Relaxed crystal structures

Tm2Hg (Pnma), relaxed in r2SCAN+rVV10:
{"group": "Pnma", "cell": {"a": 6.867, "b": 4.992, "c": 8.937}, "sites": [["Tm", "4c", 0.0137, 0.25, 0.1949], ["Tm", "4c", 0.1728, 0.25, 0.5775], ["Hg", "4c", 0.2401, 0.25, 0.9024]]}

Tm2Hg (I4/mmm), relaxed in r2SCAN+rVV10:
{"group": "I4/mmm", "cell": {"a": 3.535, "c": 12.461}, "sites": [["Tm", "4e", 0, 0, 0.3471], ["Hg", "2a", 0, 0, 0]]}

Mg2Hg (Pnma), relaxed in r2SCAN+rVV10:
{"group": "Pnma", "cell": {"a": 6.138, "b": 4.581, "c": 8.761}, "sites": [["Mg", "4c", 0.0463, 0.25, 0.2085], ["Mg", "4c", 0.1763, 0.25, 0.5589], ["Hg", "4c", 0.2151, 0.25, 0.8819]]}

Th2Hg (I4/mcm), relaxed in r2SCAN+rVV10:
{"group": "I4/mcm", "cell": {"a": 7.748, "c": 5.856}, "sites": [["Th", "8h", 0.1541, 0.6541, 0], ["Hg", "4a", 0, 0, 0.25]]}

Mg2Hg (Pnma), relaxed in PBEsol:
{"group": "Pnma", "cell": {"a": 6.152, "b": 4.586, "c": 8.832}, "sites": [["Mg", "4c", 0.0481, 0.25, 0.2081], ["Mg", "4c", 0.1764, 0.25, 0.5582], ["Hg", "4c", 0.2144, 0.25, 0.8807]]}

HgBi2 (P-3m1), relaxed in PBEsol:
{"group": "P-3m1", "cell": {"a": 4.426, "c": 5.448}, "sites": [["Hg", "1a", 0, 0, 0], ["Bi", "2d", "1/3", "2/3", 0.3351]]}
